Relaxed structures from a DFT study of the reaction Si-O + HCl → Si-Cl + H-O of one molecule with one Si-O bond in amorphous silicon oxycarbide with 9% C and no H (modelled as Si42C10O64)

They can include metastable forms, forms that only their symmetry keeps from distorting, and reference structures, such as a clean host or a free molecule. Many lattices were held, and may come from another functional. Learned potentials proposed many of the starting structures, and made any amorphous part.

A cell of the film after the reaction (10 C, 1 Cl, 1 H, 64 O and 42 Si atoms), relaxed in r2SCAN+rVV10:
118
Lattice="11.5211 0.0333 0.2848 0.0338 11.5168 0.5109 0.2905 0.5199 11.7174" pbc="T T T"
O 0.252 8.869 0.474
Si 11.265 0.805 0.667
Si 7.906 7.392 0.661
O 4.85 2.688 0.83
C 4.298 5.546 0.887
O 9.817 1.311 1.236
O 1.649 4.494 1.45
Si 0.463 3.362 1.535
O 6.954 4.505 1.544
O 11.364 6.472 1.466
O 2.731 1.232 1.625
Si 9.995 5.596 1.636
O 6.612 7.095 1.603
O 8.788 8.368 1.625
Si 5.878 5.708 1.901
O 10.508 4.103 1.976
Si 0.528 9.282 2.038
Si 4 2.15 2.092
Si 2.979 5.126 2.178
C 0.302 11.117 2.237
O 7.473 1.492 2.263
O 1.985 8.816 2.535
Si 1.522 0.646 2.586
Si 8.967 1.05 2.577
O 4.937 1.125 2.917
O 9.297 6.214 2.953
C 0.784 2.316 3.104
O 2.596 6.427 3.099
Si 9.209 7.844 3.119
C 3.596 3.643 3.188
Si 6.38 1.602 3.442
O 5.545 5.581 3.479
O 9.069 10.99 3.515
C 10.749 8.683 3.632
Si 2.465 7.905 3.794
Si 10.563 10.493 3.847
O 9.587 1.744 3.908
O 6.329 3.125 3.919
Si 2.108 3.18 4.135
Si 5.123 4.155 4.151
O 2.184 11.186 4.248
O 8.104 7.992 4.271
O 3.905 8.507 4.275
Si 10.896 2.36 4.614
O 6.83 0.685 4.653
O 1.409 4.545 4.702
O 10.433 3.848 5.091
C 1.409 8.411 5.346
Si 1.308 10.321 5.343
O 11.261 10.815 5.287
O 2.518 2.167 5.351
O 11.007 6.372 5.417
Si 11.179 7.989 5.363
O 5.876 7.521 5.623
Si 11.501 4.878 5.716
O 3.557 6.426 5.718
Si 4.329 7.884 5.712
Si 7.326 8.18 5.651
O 5.064 4.294 5.756
O 7.141 9.757 5.829
O 11.508 1.689 5.999
O 4.749 10.91 6.16
Si 6.364 11.102 6.196
Si 1.485 1.328 6.288
O 10.319 8.565 6.648
Si 4.166 5.246 6.671
O 8.047 7.52 6.933
C 1.838 11.034 6.913
O 0.258 4.532 7.003
O 2.963 4.356 7.238
Si 1.879 8.02 7.198
Si 3.646 10.564 7.313
C 3.683 8.614 7.352
O 6.817 11.553 7.646
O 1.737 1.719 7.848
O 4.978 6.05 7.818
O 1.659 6.525 7.809
Si 9.189 8.274 7.804
Si 1.574 4.898 7.876
O 0.892 8.882 8.213
O 8.604 9.654 8.428
Si 0.906 10.483 8.447
Si 4.632 7.476 8.541
O 3.972 11.629 8.559
O 8.683 0.693 8.653
Si 2.662 0.78 8.849
Si 7.728 10.986 8.835
O 9.664 7.262 8.985
O 5.979 8.245 9.012
O 11.02 11.221 9.104
O 1.54 4.176 9.305
Si 10.043 0.66 9.573
O 1.896 10.894 9.697
O 10.367 2.263 9.767
O 3.875 6.98 9.889
O 10.657 4.991 10.047
O 6.603 10.596 9.975
O 2.865 1.788 10.082
Si 10.247 6.554 10.323
Si 6.249 9.081 10.388
Si 2.226 3.27 10.467
O 11.608 7.42 10.676
Si 10.497 3.528 10.787
O 3.595 4.139 10.782
O 6.477 4.767 10.895
O 7.622 8.546 11.033
H 0.343 11.005 11.316
Si 3.993 7.436 11.447
O 4.968 8.775 11.377
O 8.968 3.688 11.454
O 11.658 11.99 11.475
C 0.659 3.01 11.59
Si 4.966 4.518 11.589
Si 0.837 7.83 11.742
Cl 9.12 11.182 11.658
Si 7.923 4.894 11.768
C 9.136 6.399 11.842
O 2.437 7.723 11.807

A cell of the film with the gas or its products, at a minimum along the reaction's path (10 C, 1 Cl, 1 H, 64 O and 42 Si atoms), relaxed in r2SCAN+rVV10:
118
Lattice="11.5211 0.0333 0.2848 0.0338 11.5168 0.5109 0.2905 0.5199 11.7174" pbc="T T T"
O 0.212 8.797 0.436
Si 11.017 0.693 0.566
Si 7.875 7.376 0.609
O 4.837 2.616 0.818
C 4.253 5.478 0.827
O 9.678 1.3 1.284
O 1.576 4.42 1.368
O 11.314 6.395 1.397
Si 0.37 3.294 1.461
O 6.925 4.457 1.47
O 6.581 7.039 1.527
O 8.762 8.373 1.55
O 2.683 1.216 1.564
Si 9.931 5.558 1.581
Si 5.842 5.658 1.83
O 10.425 4.057 1.919
Si 0.482 9.258 1.96
Si 3.948 2.118 2.073
Si 2.902 5.085 2.095
C 0.221 11.087 2.14
Cl 5.84 10.073 2.167
O 7.366 1.398 2.327
Si 1.45 0.62 2.487
O 1.941 8.809 2.491
Si 8.874 1.007 2.636
O 9.23 6.212 2.884
H 4.984 9.457 2.917
O 4.822 1.144 3.023
C 0.717 2.281 3.043
O 2.535 6.401 3.019
C 3.532 3.639 3.119
Si 9.165 7.846 3.057
O 5.494 5.581 3.41
Si 6.29 1.596 3.503
O 9.024 10.945 3.549
C 10.716 8.651 3.585
Si 2.401 7.871 3.734
O 6.28 3.155 3.846
Si 10.535 10.457 3.806
O 9.515 1.705 3.955
Si 2.052 3.163 4.06
Si 5.056 4.159 4.079
O 2.141 11.159 4.144
O 8.063 8.021 4.217
O 3.842 8.508 4.213
Si 10.857 2.329 4.588
O 1.36 4.522 4.649
O 6.772 0.807 4.792
O 10.394 3.818 5.066
O 11.257 10.794 5.235
O 2.518 2.16 5.264
Si 11.139 7.968 5.314
C 1.373 8.389 5.302
Si 1.308 10.307 5.277
O 10.966 6.351 5.382
O 3.561 6.437 5.641
O 5.848 7.715 5.583
Si 7.339 8.272 5.617
O 5.001 4.273 5.687
Si 11.46 4.856 5.679
Si 4.282 7.917 5.673
O 7.317 9.856 5.877
O 11.524 1.675 5.957
Si 1.513 1.322 6.224
Si 6.523 11.166 6.348
O 4.925 10.855 6.367
Si 4.128 5.242 6.6
O 10.285 8.553 6.603
C 1.884 11.027 6.844
O 8.008 7.538 6.891
O 0.224 4.519 6.966
O 2.917 4.381 7.184
Si 1.819 8.02 7.163
C 3.628 8.586 7.33
Si 3.665 10.52 7.342
O 4.973 6.032 7.73
O 7.145 11.663 7.745
O 1.796 1.729 7.776
Si 1.531 4.898 7.846
O 1.595 6.529 7.779
Si 9.17 8.247 7.77
O 0.825 8.918 8.148
Si 0.869 10.522 8.352
Si 4.598 7.426 8.49
O 8.643 9.606 8.494
O 3.928 11.531 8.64
Si 2.613 0.757 8.835
O 11.005 11.385 8.845
O 9.629 7.203 8.916
O 5.947 8.17 8.991
Si 7.781 10.897 9.014
O 1.524 4.159 9.27
Si 10.245 0.751 9.517
O 10.408 2.38 9.478
O 1.721 10.963 9.683
O 3.824 6.901 9.816
O 6.478 10.527 9.933
O 8.722 11.879 9.877
O 10.666 5.008 9.981
O 2.799 1.746 10.077
Si 10.215 6.546 10.273
Si 2.155 3.223 10.441
Si 6.177 9.009 10.373
O 11.559 7.425 10.616
Si 10.481 3.531 10.651
O 3.537 4.062 10.784
O 6.425 4.69 10.838
O 7.598 8.58 11
O 8.941 3.655 11.307
O 4.9 8.681 11.337
Si 3.933 7.34 11.383
C 0.538 2.912 11.502
O 10.884 11.871 11.485
Si 4.927 4.434 11.56
Si 7.886 4.846 11.686
Si 0.788 7.786 11.698
C 9.086 6.369 11.774
O 2.386 7.625 11.753

A cell of the film with the gas or its products, at a minimum along the reaction's path (10 C, 1 Cl, 1 H, 64 O and 42 Si atoms), relaxed in r2SCAN+rVV10:
118
Lattice="11.5211 0.0333 0.2848 0.0338 11.5168 0.5109 0.2905 0.5199 11.7174" pbc="T T T"
O 0.378 8.771 0.494
Si 11.051 0.717 0.62
Si 7.728 7.406 0.65
O 4.786 2.559 0.833
C 4.259 5.373 0.991
Cl 4.116 8.4 1.11
O 9.712 1.321 1.331
O 11.23 6.4 1.413
O 1.558 4.429 1.54
O 6.94 4.379 1.541
O 2.632 1.211 1.607
Si 0.344 3.313 1.559
Si 9.853 5.567 1.61
O 8.677 8.392 1.562
O 6.583 6.962 1.703
O 10.383 4.073 1.957
Si 5.861 5.564 1.967
Si 0.489 9.236 2.033
Si 3.921 2.073 2.107
C 0.218 11.072 2.184
O 7.391 1.464 2.272
Si 2.917 5.028 2.257
Si 1.421 0.607 2.553
Si 8.877 1.031 2.664
O 1.886 8.805 2.689
O 4.84 1.022 2.923
O 9.176 6.222 2.918
C 0.685 2.263 3.122
O 2.577 6.377 3.146
Si 9.113 7.857 3.068
C 3.542 3.555 3.235
Si 6.284 1.498 3.439
O 5.553 5.444 3.549
C 10.682 8.643 3.609
O 9.027 10.965 3.572
Si 10.529 10.452 3.848
Si 2.463 7.855 3.861
O 9.484 1.719 4.006
O 6.219 2.973 4.043
Si 2.038 3.108 4.143
Si 5.055 4.055 4.238
O 7.99 8.033 4.208
O 2.139 11.17 4.21
O 3.896 8.491 4.342
O 6.829 0.516 4.541
Si 10.831 2.311 4.664
O 1.372 4.477 4.733
O 10.392 3.8 5.16
O 2.501 2.117 5.348
O 10.997 6.327 5.342
Si 11.188 7.939 5.316
Si 1.33 10.285 5.339
O 11.271 10.762 5.278
C 1.409 8.366 5.388
Si 11.469 4.849 5.733
O 5.872 7.564 5.717
Si 7.346 8.162 5.662
O 5.01 4.265 5.84
O 3.559 6.428 5.79
Si 4.32 7.892 5.791
O 11.493 1.636 6.026
O 7.317 9.719 6.009
Si 1.483 1.292 6.296
Si 6.618 11.115 6.309
O 5.022 10.893 6.485
O 10.379 8.508 6.623
Si 4.128 5.239 6.751
O 8.127 7.45 6.873
C 1.934 11.015 6.901
O 0.214 4.596 7.036
O 2.901 4.358 7.275
Si 1.87 8.019 7.258
C 3.681 8.61 7.444
Si 3.729 10.566 7.416
O 7.461 11.789 7.505
O 1.732 1.752 7.84
Si 9.246 8.227 7.752
Si 1.528 4.915 7.928
O 4.902 6.027 7.941
O 1.661 6.542 7.924
O 0.874 8.913 8.245
O 8.871 9.669 8.417
Si 0.977 10.508 8.43
Si 4.729 7.509 8.619
O 3.963 11.708 8.624
O 6.168 8.27 8.803
Si 8.115 11.066 8.79
Si 2.631 0.836 8.867
O 9.568 7.191 8.945
O 11.161 11.438 8.889
O 8.893 0.602 9.168
O 1.494 4.168 9.344
Si 10.427 0.882 9.507
O 10.59 2.503 9.518
O 6.871 10.735 9.738
O 1.845 10.975 9.746
O 2.811 1.799 10.13
O 10.714 5.1 10.119
Si 6.266 9.306 10.059
O 4.314 7.136 10.151
Si 10.135 6.604 10.332
O 4.696 9.671 10.289
Si 2.152 3.265 10.519
Si 10.542 3.602 10.736
O 11.394 7.586 10.665
H 4.509 10.499 10.743
O 3.521 4.131 10.826
O 6.404 4.661 10.907
O 7.238 8.653 11.166
O 8.971 3.683 11.334
O 10.95 11.937 11.499
C 0.564 2.952 11.597
Si 4.912 4.418 11.634
O 2.26 7.279 11.601
Si 7.866 4.831 11.73
Si 3.874 7.289 11.7
Si 0.737 7.753 11.713
C 8.975 6.412 11.795

A cell of the film after the reaction (10 C, 1 Cl, 1 H, 64 O and 42 Si atoms), relaxed in r2SCAN+rVV10:
118
Lattice="11.5211 0.0333 0.2848 0.0338 11.5168 0.5109 0.2905 0.5199 11.7174" pbc="T T T"
O 0.38 8.77 0.504
Si 11.054 0.717 0.631
Si 7.724 7.429 0.65
O 4.781 2.567 0.831
C 4.246 5.379 0.999
Cl 4.095 8.415 1.083
O 9.709 1.313 1.336
O 11.209 6.406 1.422
O 6.929 4.39 1.545
O 2.624 1.221 1.608
Si 0.331 3.32 1.573
O 1.545 4.435 1.557
Si 9.833 5.572 1.621
O 8.678 8.4 1.571
O 6.564 6.977 1.682
O 10.367 4.079 1.97
Si 5.849 5.576 1.967
Si 0.498 9.24 2.04
Si 3.917 2.079 2.103
C 0.223 11.075 2.196
O 7.395 1.471 2.274
Si 2.909 5.031 2.264
Si 1.422 0.612 2.56
Si 8.877 1.031 2.673
O 1.895 8.816 2.7
O 4.835 1.023 2.911
O 9.157 6.231 2.929
C 0.682 2.265 3.132
Si 9.112 7.867 3.077
C 3.541 3.556 3.237
O 2.576 6.38 3.155
Si 6.278 1.49 3.432
O 5.557 5.442 3.552
C 10.69 8.645 3.614
O 9.034 10.966 3.587
Si 2.478 7.862 3.865
Si 10.537 10.453 3.858
O 9.484 1.721 4.015
O 6.212 2.957 4.058
Si 2.041 3.107 4.15
Si 5.056 4.052 4.239
O 7.987 8.07 4.211
O 2.147 11.18 4.219
O 3.918 8.485 4.347
O 6.819 0.475 4.508
Si 10.831 2.31 4.676
O 1.377 4.472 4.747
O 10.393 3.8 5.172
O 11.013 6.326 5.326
Si 11.207 7.937 5.312
Si 1.342 10.289 5.347
O 11.281 10.761 5.289
O 2.507 2.117 5.355
C 1.427 8.371 5.392
Si 11.471 4.851 5.738
O 5.883 7.52 5.72
Si 7.345 8.151 5.67
O 5.002 4.263 5.841
O 3.553 6.426 5.799
Si 4.335 7.878 5.795
O 11.5 1.637 6.038
O 7.271 9.695 6.063
Si 1.49 1.296 6.307
Si 6.644 11.131 6.32
O 10.404 8.493 6.625
O 5.047 10.968 6.561
Si 4.117 5.23 6.756
O 8.154 7.432 6.857
C 1.945 11.019 6.915
O 0.204 4.615 7.045
O 2.886 4.348 7.272
Si 1.886 8.022 7.262
C 3.708 8.613 7.447
Si 3.738 10.568 7.435
O 7.588 11.818 7.441
Si 9.267 8.203 7.745
O 1.741 1.75 7.853
Si 1.523 4.921 7.934
O 1.675 6.546 7.933
O 4.88 6.007 7.956
O 0.883 8.914 8.245
O 8.911 9.648 8.409
Si 0.965 10.51 8.434
Si 4.741 7.491 8.636
Si 8.151 11.049 8.747
O 3.946 11.669 8.707
O 6.219 8.167 8.832
Si 2.597 0.83 8.909
O 9.574 7.165 8.938
O 11.149 11.448 8.884
O 8.879 0.533 9.228
O 1.483 4.17 9.347
Si 10.413 0.865 9.528
O 10.553 2.489 9.538
O 6.82 10.701 9.559
O 1.804 10.973 9.767
Si 6.284 9.282 10.026
O 10.706 5.093 10.14
H 4.568 10.605 10.088
O 2.781 1.801 10.16
O 4.293 7.14 10.162
Si 10.129 6.599 10.339
O 4.722 9.665 10.275
Si 2.135 3.276 10.533
O 11.38 7.591 10.672
Si 10.521 3.595 10.753
O 3.506 4.138 10.834
O 6.39 4.675 10.909
O 7.275 8.733 11.171
O 8.951 3.687 11.349
O 10.967 11.929 11.512
C 0.549 2.959 11.609
Si 4.899 4.429 11.637
O 2.24 7.259 11.611
Si 7.85 4.842 11.735
Si 3.854 7.296 11.711
Si 0.724 7.753 11.722
C 8.96 6.422 11.797
